Relaxed point defects in MgTa2O6 (Pbcn)

Each is one defect in a periodic cell, named by the atoms that it adds and removes. Nearby atoms may have rearranged, and its site needn't be the most stable one. Unless it was free, the lattice is the bulk crystal's, which may come from another functional.

One O vacancy (Mg16O95Ta32), relaxed in r2SCAN:
143
Lattice="0 11.4261 0 0 -5.713 -10.0762 -14.1883 -11.4261 0" pbc="T T T"
O -10.732 -9.286 -9.665
O -10.563 -6.431 -9.668
O -5.739 -6.312 -9.723
O -10.732 -3.578 -9.659
O -1.38 -3.465 -9.725
O -5.733 -0.599 -9.723
O -1.373 2.242 -9.724
O -1.151 5.02 -9.657
O -10.507 -12.165 -9.622
O -5.974 -9.229 -9.624
O -5.974 -3.516 -9.626
O -1.135 -0.664 -9.631
Mg -0.087 -4.864 -8.877
Ta -4.837 -4.696 -8.861
Ta -2.276 -1.84 -8.862
Ta -4.833 1.017 -8.863
Ta -2.287 3.854 -8.859
Ta -9.369 -10.412 -8.785
Mg -7.105 -7.652 -8.819
Ta -11.928 -7.546 -8.788
Ta -9.354 -4.69 -8.797
Mg -7.097 -1.935 -8.818
Mg -0.002 0.898 -8.813
Ta -11.923 -13.289 -8.722
O -13.102 -12.144 -7.982
O -8.232 -9.226 -8.016
O -13.075 -6.35 -8.045
O -3.641 -6.438 -7.981
O -3.479 -3.571 -7.978
O -8.224 -3.513 -8.013
O -3.632 -0.717 -7.977
O -3.468 2.138 -7.978
O -12.832 -9.164 -7.919
O -8.471 -6.304 -7.915
O -8.433 -0.578 -7.897
O -5.738 -5.115 -7.203
O -10.592 -4.983 -7.181
O -1.37 -2.267 -7.209
O -5.731 0.603 -7.203
O -1.368 3.454 -7.206
O -10.566 -10.696 -7.14
O -5.978 -7.907 -7.106
O -10.739 -7.836 -7.144
O -5.969 -2.195 -7.108
O -10.688 -2.113 -7.102
O -1.132 0.657 -7.102
O -1.16 6.365 -7.144
Ta -11.926 -9.577 -6.26
Ta -9.373 -6.723 -6.257
Ta -4.835 -6.732 -6.339
Mg -14.184 -6.606 -6.317
Ta -2.279 -3.878 -6.348
Ta -11.859 -3.824 -6.28
Mg -7.099 -3.769 -6.298
Ta -4.832 -1.016 -6.342
Mg -0.011 -0.929 -6.284
Ta -2.269 1.838 -6.337
Mg -7.102 1.947 -6.305
Ta -9.332 -0.994 -6.243
O -13.108 -4.964 -5.605
O -13.071 -10.75 -5.494
O -8.232 -7.898 -5.495
O -3.638 -4.997 -5.461
O -8.2 -2.182 -5.483
O -3.472 -2.139 -5.461
O -3.634 0.722 -5.457
O -3.468 3.579 -5.457
O -12.829 -7.952 -5.397
O -8.481 -5.102 -5.405
O -12.828 -2.234 -5.397
O -8.458 0.631 -5.383
O -5.739 -6.31 -4.684
O -1.375 -3.453 -4.693
O -5.733 -0.594 -4.684
O -1.367 2.264 -4.682
O -10.734 -9.269 -4.615
O -10.579 -6.41 -4.626
O -10.692 -3.519 -4.629
O -5.971 -3.513 -4.588
O -10.555 -0.69 -4.614
O -1.135 -0.657 -4.582
O -5.979 2.204 -4.588
O -1.123 5.062 -4.6
Mg -7.106 -7.641 -3.777
Mg -14.18 -4.776 -3.815
Ta -4.833 -4.693 -3.822
Mg -7.092 -1.933 -3.774
Ta -11.921 -1.823 -3.754
Ta -2.278 -1.838 -3.824
Mg -0.004 0.924 -3.779
Ta -4.838 1.025 -3.824
Ta -2.264 3.887 -3.827
Ta -11.926 -7.546 -3.737
Ta -9.366 -4.685 -3.731
Ta -9.374 1.033 -3.729
O -13.067 -12.078 -2.979
O -13.069 -6.356 -2.99
O -8.216 -3.512 -2.97
O -8.232 2.212 -2.967
O -12.838 -9.154 -2.861
O -8.471 -6.303 -2.876
O -3.47 -3.575 -2.943
O -12.822 -3.451 -2.889
O -3.635 -0.716 -2.939
O -8.463 -0.588 -2.878
O -3.473 2.146 -2.944
O -3.631 4.999 -2.941
O -5.734 -5.114 -2.165
O -1.371 -2.265 -2.17
O -5.735 0.601 -2.168
O -1.369 3.458 -2.168
O -10.751 -7.841 -2.08
O -10.567 -4.99 -2.104
O -5.972 -2.196 -2.068
O -10.728 -2.139 -2.104
O -10.57 0.724 -2.094
O -1.135 0.661 -2.07
O -5.97 3.519 -2.072
O -1.122 6.371 -2.08
Mg -7.096 -3.775 -1.261
Ta -4.831 -1.019 -1.302
Ta -2.282 1.839 -1.314
Mg -7.093 1.943 -1.267
Ta -4.83 4.696 -1.305
Mg 0 4.792 -1.26
Ta -2.267 7.541 -1.309
Mg -0.009 10.492 -1.284
Ta -11.937 -9.592 -1.205
Ta -9.369 -6.734 -1.202
Ta -11.932 -3.876 -1.227
Ta -9.369 -1.025 -1.228
O -13.081 -10.782 -0.457
O -13.06 -5.065 -0.452
O -8.224 -2.194 -0.458
O -8.216 3.512 -0.458
O -8.458 -5.106 -0.365
O -12.833 -2.261 -0.365
O -3.479 -2.151 -0.423
O -8.457 0.6 -0.368
O -3.638 0.717 -0.423
O -3.472 3.572 -0.423
O -3.634 6.426 -0.423
O -12.865 -8.022 -0.274
